Relaxed structures: Fd-3m LuRh2(100) on I4/mmm TiAl3(112)

1 cell of LuRh2(100) on 1 of TiAl3(112), with [01-1] along [11-1]; the film is strained by +3.3% and −3.3% in the plane and +0.3% along its normal. The learned potential PET-MAD placed the film on the substrate, for up to three pairs of terminations. DFT then relaxed up to 6 Å on each side of the interface, with the rest of the substrate held and the rest of the film rigid, and the same atoms of each slab alone.

The interface (18 Al, 7 Lu, 14 Rh and 6 Ti atoms), relaxed in r2SCAN+rVV10:
45
Lattice="5.0545 0 0 0 5.3961 0 0 0 38.4" pbc="T T F"
Al 2.72 0.004 6.605
Al 0.319 1.389 6.658
Ti 2.913 2.7 6.712
Al 0.317 4.015 6.66
Ti 4.329 0.001 8.901
Al 1.809 1.349 8.93
Al 1.81 4.047 8.93
Al 4.361 2.699 8.965
Al 0.734 0 11.211
Al 3.261 1.349 11.211
Ti 0.734 2.698 11.211
Al 3.261 4.047 11.211
Ti 2.174 0 13.492
Al 4.701 1.349 13.492
Al 2.174 2.698 13.492
Al 4.701 4.047 13.492
Al 3.583 0.014 15.735
Al 1.103 1.37 15.76
Al 1.111 4.046 15.756
Ti 3.66 2.713 15.909
Ti 5.015 0.021 17.922
Al 2.457 1.333 18.105
Al 2.561 3.996 18.086
Al 5.016 2.712 19.167
Rh 3.751 0.12 19.935
Rh 1.248 5.053 19.917
Lu 2.462 2.532 20.932
Rh 4.937 3.753 21.695
Rh 0.042 1.09 21.911
Lu 2.514 5.226 22.727
Rh 3.766 2.532 23.679
Rh 1.229 2.652 23.662
Lu 5.034 5.28 24.617
Rh 2.496 1.232 25.511
Rh 2.492 3.928 25.51
Lu 5.02 2.582 26.411
Rh 1.225 5.277 27.367
Rh 3.765 5.283 27.364
Lu 2.494 2.582 28.294
Rh 5.023 1.244 29.262
Rh 5.018 3.915 29.26
Lu 2.491 5.278 29.937
Rh 1.282 2.588 31.068
Rh 3.708 2.572 31.073
Lu 5.018 5.267 31.791

The strained slab of Fd-3m LuRh2(100) alone (7 Lu and 14 Rh atoms), relaxed in r2SCAN+rVV10:
21
Lattice="5.0545 0 0 0 5.3961 0 0 0 25.6" pbc="T T F"
Rh 1.286 5.299 6.969
Rh 3.771 5.299 6.969
Lu 2.527 2.601 7.666
Rh 0.001 1.249 8.746
Rh 0.001 3.953 8.747
Lu 2.528 5.299 9.494
Rh 1.297 2.601 10.51
Rh 3.759 2.601 10.509
Lu 0.001 5.3 11.44
Rh 2.531 1.253 12.383
Rh 2.526 3.949 12.382
Lu 0.001 2.603 13.284
Rh 1.26 5.298 14.239
Rh 3.799 5.303 14.237
Lu 2.529 2.603 15.166
Rh 0.003 1.265 16.134
Rh 5.052 3.936 16.132
Lu 2.525 5.299 16.81
Rh 1.316 2.609 17.94
Rh 3.742 2.593 17.945
Lu 5.052 5.288 18.663

The interface (18 Al, 7 Lu, 14 Rh and 6 Ti atoms), relaxed in r2SCAN+rVV10:
45
Lattice="5.0545 0 0 0 5.3961 0 0 0 38.4" pbc="T T F"
Al 2.72 0.004 6.642
Al 0.319 1.389 6.695
Ti 2.913 2.7 6.749
Al 0.317 4.015 6.697
Ti 4.329 0.001 8.939
Al 1.809 1.349 8.967
Al 4.361 2.699 9.002
Al 1.81 4.047 8.967
Al 0.734 0 11.248
Al 3.261 1.349 11.248
Ti 0.734 2.698 11.248
Al 3.261 4.047 11.248
Ti 2.174 0 13.53
Al 4.701 1.349 13.53
Al 2.174 2.698 13.53
Al 4.701 4.047 13.53
Al 1.142 1.328 15.75
Ti 3.599 2.694 15.802
Al 1.152 4.072 15.751
Al 3.692 5.392 15.892
Al 0.328 2.712 17.769
Al 2.56 1.28 18.079
Al 2.589 4.091 18.103
Ti 0.028 0.012 18.67
Rh 3.915 2.638 19.591
Rh 2.531 5.394 20.304
Lu 1.367 2.724 20.496
Rh 4.981 0.139 21.147
Lu 3.942 2.891 22.28
Rh 1.509 1.423 22.92
Rh 1.48 4.196 22.876
Lu 4.014 0.17 23.89
Rh 0.228 2.826 24.76
Rh 2.738 2.87 24.818
Lu 1.515 0.149 25.732
Rh 4.043 1.497 26.633
Rh 4.039 4.193 26.632
Lu 1.47 2.846 27.546
Rh 0.259 0.144 28.51
Rh 2.777 0.146 28.509
Lu 3.952 2.84 29.334
Rh 1.489 1.546 30.326
Rh 1.486 4.132 30.321
Lu 4.013 0.14 31.169
Rh 4.639 2.839 31.764

The strained slab of Fd-3m LuRh2(100) alone (7 Lu and 14 Rh atoms), relaxed in r2SCAN+rVV10:
21
Lattice="5.0545 0 0 0 5.3961 0 0 0 25.6" pbc="T T F"
Rh 4.035 2.011 6.775
Lu 1.505 2.928 7.309
Rh 0.216 0.148 8.206
Rh 2.8 0.149 8.205
Lu 4.031 2.93 9.184
Rh 1.507 1.489 10.009
Rh 1.506 4.178 10.023
Lu 4.038 0.183 10.88
Rh 0.231 2.824 11.874
Rh 2.769 2.822 11.889
Lu 1.516 0.131 12.825
Rh 4.044 1.479 13.726
Rh 4.039 4.175 13.725
Lu 1.47 2.828 14.639
Rh 0.26 0.126 15.603
Rh 2.778 0.129 15.602
Lu 3.952 2.822 16.426
Rh 1.489 1.528 17.419
Rh 1.487 4.114 17.414
Lu 4.014 0.122 18.262
Rh 4.64 2.821 18.857

The interface (18 Al, 7 Lu, 14 Rh and 6 Ti atoms), relaxed in r2SCAN+rVV10:
45
Lattice="5.0545 0 0 0 5.3961 0 0 0 38.4" pbc="T T F"
Al 2.72 0.004 6.703
Al 0.319 1.389 6.756
Ti 2.913 2.7 6.81
Al 0.317 4.015 6.758
Ti 4.329 0.001 9
Al 1.809 1.349 9.028
Al 1.81 4.047 9.028
Al 4.361 2.699 9.063
Al 0.734 0 11.309
Al 3.261 1.349 11.309
Ti 0.734 2.698 11.309
Al 3.261 4.047 11.309
Ti 2.174 0 13.591
Al 4.701 1.349 13.591
Al 2.174 2.698 13.591
Al 4.701 4.047 13.591
Al 1.137 1.283 15.744
Al 1.137 4.113 15.744
Al 3.591 0 16.026
Ti 3.582 2.698 15.997
Al 0.601 2.698 17.659
Ti 0.062 0 18.298
Al 2.627 1.342 18.628
Al 2.625 4.054 18.627
Lu 4.983 2.697 20.2
Rh 3.78 5.384 20.528
Rh 1.289 0.014 20.564
Lu 2.481 2.701 21.849
Rh 5.036 1.313 22.563
Rh 5.045 4.085 22.562
Lu 2.52 0.003 23.507
Rh 1.248 2.693 24.426
Rh 3.76 2.706 24.407
Lu 5.046 0.003 25.377
Rh 2.519 1.352 26.278
Rh 2.515 4.047 26.277
Lu 5.045 2.7 27.199
Rh 1.277 0.006 28.144
Rh 3.774 5.393 28.132
Lu 2.518 2.699 29.129
Rh 5.041 1.35 29.945
Rh 5.046 4.045 29.941
Lu 2.521 0.001 30.991
Rh 1.282 2.695 31.715
Rh 3.763 2.7 31.723

The strained slab of Fd-3m LuRh2(100) alone (7 Lu and 14 Rh atoms), relaxed in r2SCAN+rVV10:
21
Lattice="5.0545 0 0 0 5.3961 0 0 0 25.6" pbc="T T F"
Lu 0.011 2.576 6.946
Rh 1.332 0.042 7.677
Rh 3.749 0.007 7.678
Lu 2.54 2.674 8.806
Rh 0.021 4.004 9.43
Rh 0.006 1.3 9.523
Lu 2.54 5.378 10.417
Rh 1.283 2.7 11.364
Rh 3.8 2.708 11.366
Lu 0.014 0.003 12.318
Rh 2.542 1.352 13.22
Rh 2.538 4.047 13.219
Lu 0.013 2.7 14.14
Rh 1.3 0.006 15.085
Rh 3.797 5.393 15.073
Lu 2.541 2.699 16.07
Rh 0.009 1.35 16.886
Rh 0.015 4.045 16.882
Lu 2.543 0.001 17.932
Rh 1.305 2.695 18.657
Rh 3.785 2.7 18.664
